Relaxed point defects in MgTe (P63mc)

Each is one defect in a periodic cell, named by the atoms that it adds and removes. Nearby atoms may have rearranged, and its site needn't be the most stable one. Unless it was free, the lattice is the bulk crystal's, which may come from another functional.

Sb in place of one Te atom (Mg24SbTe23, charge +1, atomic moments summing to 0.9 μB), relaxed in r2SCAN:
48
Lattice="9.1578 0 -7.4515 -4.5789 7.9309 -7.4515 4.5789 7.9309 7.4515" pbc="T T T"
Mg 2.141 9.17 -11.119
Te 6.845 9.261 -8.458
Te 4.562 5.28 -8.384
Te 2.332 9.252 -8.366
Mg 6.831 6.619 -7.486
Mg 9.144 10.56 -7.471
Mg 6.871 14.523 -7.47
Mg 2.283 6.587 -7.442
Mg 4.604 10.601 -7.448
Te 4.594 2.688 -4.653
Te -2.261 6.485 -4.662
Te 6.789 6.706 -4.691
Te 9.154 10.547 -4.663
Te 0.009 10.594 -4.679
Te 4.563 10.607 -4.659
Te 6.898 14.539 -4.668
Sb 9.24 2.774 -4.578
Te 2.257 6.622 -4.639
Mg -2.17 9.094 -3.812
Mg 0.035 5.228 -3.688
Mg 4.558 5.34 -3.725
Mg 9.041 5.481 -3.674
Mg 2.295 9.261 -3.717
Mg 6.841 9.311 -3.707
Mg -0.003 13.223 -3.707
Mg 4.579 13.233 -3.727
Mg 9.157 13.174 -3.724
Te 2.371 1.259 -0.919
Te -0.001 5.262 -0.853
Te 4.57 5.298 -0.931
Te 9.132 5.311 -0.899
Te 2.279 9.248 -0.919
Te 11.434 9.247 -0.897
Te 6.859 9.252 -0.914
Te -0.005 13.203 -0.917
Te 4.6 13.192 -0.934
Mg 0.063 2.561 -0.187
Mg 4.616 2.67 -0.024
Mg 2.298 6.617 0.014
Mg 6.84 6.621 0.018
Mg 4.571 10.561 0.008
Mg 9.134 10.582 -0.009
Mg 2.31 14.467 -0.009
Te 2.276 6.592 2.819
Te 6.866 6.605 2.813
Te 4.603 10.536 2.82
Mg 2.29 9.248 3.725
Mg 6.894 9.232 3.72

Sb in place of one Te atom (Mg24SbTe23, charge +3), relaxed in r2SCAN:
48
Lattice="9.1578 0 -7.4515 -4.5789 7.9309 -7.4515 4.5789 7.9309 7.4515" pbc="T T T"
Mg 4.552 5.285 -11.023
Mg 1.729 8.945 -10.907
Te 4.523 5.292 -8.26
Te 6.792 9.222 -8.279
Te 2.184 9.254 -8.252
Mg 4.497 10.583 -7.432
Mg 9.049 10.61 -7.392
Mg 6.852 14.471 -7.426
Mg 2.252 6.612 -7.323
Mg 6.753 6.61 -7.318
Te 4.519 2.684 -4.627
Te 6.942 6.63 -4.584
Te -0.06 10.635 -4.623
Te 4.548 10.575 -4.649
Te 8.989 10.638 -4.617
Te 6.903 14.512 -4.627
Te -2.261 6.48 -4.55
Te 2.32 6.633 -4.518
Mg 0.091 5.22 -3.803
Mg 9.221 5.349 -3.76
Mg 4.662 5.313 -3.715
Mg 11.093 9.219 -3.679
Mg 2.304 9.309 -3.695
Mg 6.773 9.257 -3.629
Mg 4.655 13.147 -3.616
Mg 0.188 13.252 -3.636
Mg -1.781 8.899 -3.432
Mg -0.164 2.508 -1.465
Te 9.208 5.221 -1.011
Te 4.727 5.301 -0.96
Te 11.241 9.158 -0.921
Te 2.194 9.366 -0.907
Te -0.012 13.228 -0.884
Te 2.215 1.268 -0.84
Te 6.765 9.244 -0.835
Te 4.576 13.202 -0.802
Te -0.012 5.263 -0.744
Mg 2.486 6.715 -0.291
Mg 4.454 2.733 0.007
Mg 6.985 6.601 0.005
Mg 9.03 10.582 0.026
Mg 4.513 10.568 0.064
Mg 2.269 14.47 0.077
Sb 1.581 4.082 1.504
Te 2.517 6.629 2.601
Te 7.014 6.572 2.817
Te 4.467 10.415 3.034
Mg 6.921 9.159 3.769

Sb in place of one Te atom (Mg24SbTe23, charge +2, atomic moments summing to 0.4 μB), loosely relaxed in r2SCAN:
48
Lattice="9.1578 0 -7.4515 -4.5789 7.9309 -7.4515 4.5789 7.9309 7.4515" pbc="T T T"
Mg 2.302 9.199 -10.952
Sb 5.253 10.284 -11.017
Te 6.546 9.425 -8.595
Te 4.5 5.258 -8.41
Te 2.262 9.246 -8.217
Mg 6.736 6.614 -7.582
Mg 9.04 10.626 -7.585
Mg 4.549 2.674 -7.369
Mg 2.268 6.575 -7.393
Mg 4.434 10.703 -7.242
Mg -2.02 9.03 -5.168
Te 9.085 10.523 -4.771
Te -2.257 6.347 -4.748
Te 6.966 6.601 -4.739
Te 0.178 10.617 -4.679
Te 4.735 2.679 -4.557
Te 2.386 6.622 -4.619
Te 6.929 14.606 -4.607
Te 4.657 10.568 -4.51
Mg 0.108 5.34 -3.751
Mg 11.313 9.157 -3.801
Mg 9.128 13.129 -3.756
Mg 4.689 5.354 -3.717
Mg 4.664 13.21 -3.66
Mg 2.503 1.28 -3.625
Mg 2.38 9.235 -3.642
Mg 6.913 9.191 -3.627
Mg 9.15 5.349 -3.474
Mg -0.079 2.654 -1.343
Te -0.063 5.372 -0.958
Te 11.312 9.24 -0.987
Te -0.129 13.249 -0.969
Te 4.577 5.41 -0.924
Te 4.601 13.163 -0.869
Te 2.218 9.28 -0.845
Te 6.83 9.303 -0.815
Te 2.298 1.312 -0.687
Te 9.063 5.395 -0.717
Mg 2.242 14.334 -0.085
Mg 4.652 2.821 -0.018
Mg 2.24 6.616 -0.014
Mg 11.408 6.667 0.059
Mg 4.527 10.556 0.114
Mg 6.795 6.716 0.166
Te 2.24 6.5 2.78
Te 6.923 6.605 2.951
Te 4.66 10.484 3.064
Mg 4.568 5.315 3.71

Sb in place of one Te atom (Mg48SbTe47, charge -1), relaxed in r2SCAN:
96
Lattice="0 0 14.9031 13.7367 7.9309 0 0 15.8618 0" pbc="T T T"
Mg 4.539 2.625 0.032
Mg 2.257 6.587 0.02
Mg 6.857 6.601 0.016
Mg 11.446 6.64 0.037
Mg -0.001 10.579 0.019
Mg 4.576 10.571 0.012
Mg 9.18 10.561 0.02
Mg 6.872 14.541 0.017
Mg 11.476 14.522 0.038
Mg 2.29 14.568 0.017
Mg 9.155 18.505 0.02
Mg 13.729 10.568 0.138
Sb 0.02 2.651 2.85
Te 2.299 6.647 2.818
Te 6.869 6.606 2.82
Te 11.435 6.608 2.83
Te 0.015 10.601 2.824
Te 4.596 10.58 2.814
Te 9.152 10.562 2.818
Te 2.336 14.535 2.815
Te 6.903 14.536 2.821
Te 11.469 14.578 2.829
Te 4.615 18.495 2.826
Te 9.171 18.514 2.821
Mg 2.237 1.364 3.714
Mg 0.019 5.216 3.713
Mg 4.561 5.28 3.711
Mg 9.166 5.294 3.731
Mg 2.302 9.266 3.724
Mg 6.883 9.255 3.72
Mg 11.535 9.304 3.717
Mg 4.602 13.222 3.723
Mg 9.206 13.204 3.712
Mg 0.019 13.263 3.711
Mg 6.886 17.184 3.73
Mg 11.462 17.2 3.734
Te 4.572 5.286 6.529
Te 9.147 5.28 6.544
Te 6.86 9.248 6.534
Te 2.288 9.255 6.536
Te 0.001 13.217 6.53
Te 4.587 13.208 6.537
Te 9.155 13.218 6.531
Te 6.874 17.181 6.543
Te 11.445 17.195 6.547
Te 0 5.318 6.552
Te 11.411 9.236 6.553
Te 2.312 17.159 6.555
Mg 13.73 10.57 7.376
Mg 2.282 6.606 7.46
Mg 6.858 6.604 7.457
Mg 11.443 6.61 7.457
Mg 0.002 10.579 7.46
Mg 4.577 10.568 7.457
Mg 9.152 10.573 7.461
Mg 2.293 14.533 7.46
Mg 6.872 14.538 7.46
Mg 11.45 14.541 7.458
Mg 4.571 18.499 7.455
Mg 9.155 18.506 7.47
Te 13.73 10.571 10.209
Te 4.582 2.645 10.262
Te 2.29 6.608 10.267
Te 6.862 6.602 10.267
Te 4.576 10.571 10.266
Te 9.142 10.583 10.269
Te 2.286 14.525 10.266
Te 6.868 14.54 10.269
Te 11.436 14.546 10.265
Te 9.154 18.505 10.28
Te 13.733 18.503 10.269
Te 11.445 22.458 10.264
Mg 2.271 1.326 11.168
Mg 4.57 5.28 11.2
Mg 9.157 5.29 11.202
Mg 2.285 9.245 11.193
Mg 6.866 9.247 11.193
Mg 11.452 9.257 11.172
Mg 4.576 13.217 11.193
Mg 9.158 13.221 11.205
Mg 13.728 13.2 11.175
Mg 6.858 17.184 11.202
Mg 11.444 17.178 11.204
Mg 13.731 21.147 11.203
Te 2.274 1.324 13.953
Te 4.567 5.278 14
Te 9.159 5.289 14.003
Te 2.284 9.245 13.993
Te 6.866 9.249 13.993
Te 11.449 9.253 13.957
Te 4.578 13.217 13.992
Te 9.162 13.22 14.005
Te 13.731 13.203 13.958
Te 6.857 17.19 14.003
Te 11.445 17.177 14.005
Te 13.732 21.154 14.004

Sb in place of one Te atom (Mg48SbTe47, atomic moments summing to 0.4 μB), relaxed in r2SCAN:
96
Lattice="0 0 14.9031 13.7367 7.9309 0 0 15.8618 0" pbc="T T T"
Mg 2.271 6.571 0.014
Mg 13.659 10.434 0.002
Mg 0.001 10.567 0.004
Mg 2.302 14.527 0.002
Mg 11.455 14.524 0.011
Sb 0.121 2.699 2.835
Te 2.264 6.581 2.821
Te 6.876 6.617 2.798
Te 11.481 6.645 2.787
Te 0.015 10.592 2.808
Te 4.573 10.559 2.801
Te 9.098 10.629 2.77
Te 2.332 14.53 2.8
Te 6.874 14.554 2.803
Te 11.446 14.581 2.813
Te 4.664 18.521 2.79
Te 9.192 18.541 2.799
Mg 11.375 9.319 3.618
Mg 4.583 5.288 3.719
Mg 9.177 5.32 3.716
Mg 2.287 9.233 3.724
Mg 6.855 9.248 3.722
Mg 0.038 13.239 3.722
Mg 4.602 13.201 3.727
Mg 9.166 13.262 3.727
Mg 2.393 17.19 3.707
Mg 6.918 17.195 3.726
Mg 11.461 17.215 3.734
Mg 13.684 13.241 3.836
Te 11.479 9.28 6.446
Te 4.573 5.283 6.527
Te 9.165 5.303 6.519
Te 2.292 9.246 6.53
Te 6.878 9.249 6.523
Te 0.013 13.215 6.525
Te 4.592 13.205 6.531
Te 9.162 13.23 6.529
Te 2.314 17.17 6.527
Te 6.88 17.187 6.53
Te 11.449 17.193 6.538
Te 13.726 13.245 6.616
Mg 0.031 2.644 7.44
Mg 6.866 6.604 7.442
Mg 11.464 6.629 7.412
Mg 9.176 10.578 7.42
Mg 2.299 6.613 7.477
Mg 0.007 10.575 7.456
Mg 4.585 10.563 7.451
Mg 2.304 14.529 7.454
Mg 6.87 14.542 7.455
Mg 11.43 14.561 7.49
Mg 4.587 18.502 7.455
Mg 9.164 18.522 7.451
Te 6.868 6.6 10.246
Te 9.153 10.569 10.227
Te 11.45 22.46 10.219
Te 2.28 6.595 10.282
Te 0.003 10.568 10.26
Te 4.574 10.564 10.254
Te 13.734 10.552 10.25
Te 2.29 14.527 10.259
Te 6.867 14.533 10.257
Te 11.449 14.537 10.292
Te 4.579 18.5 10.261
Te 9.16 18.505 10.256
Mg 11.436 9.238 11.137
Mg 4.58 5.282 11.179
Mg 2.287 9.242 11.186
Mg 6.866 9.243 11.163
Mg 4.578 13.208 11.177
Mg 9.154 13.21 11.174
Mg 13.731 13.186 11.207
Mg 2.288 17.171 11.177
Mg 6.871 17.179 11.174
Mg 11.447 17.184 11.186
Mg 9.161 21.149 11.168
Mg 13.734 21.144 11.174
Te 11.373 9.205 13.935
Te 4.573 5.279 13.981
Te 2.275 9.22 13.991
Te 6.847 9.239 13.966
Te 13.723 13.135 14.03
Te 0.004 13.211 13.98
Te 4.585 13.2 13.979
Te 9.157 13.22 13.976
Te 2.285 17.164 13.976
Te 6.868 17.177 13.975
Te 11.455 17.169 13.988
Te 9.15 21.132 13.974
Mg 6.863 6.599 14.897
Mg 4.564 10.557 14.9
Mg 9.122 10.578 14.872
Mg 6.867 14.537 14.9
Mg 4.577 18.496 14.896
Mg 9.162 18.492 14.899
Mg 11.44 22.443 14.887
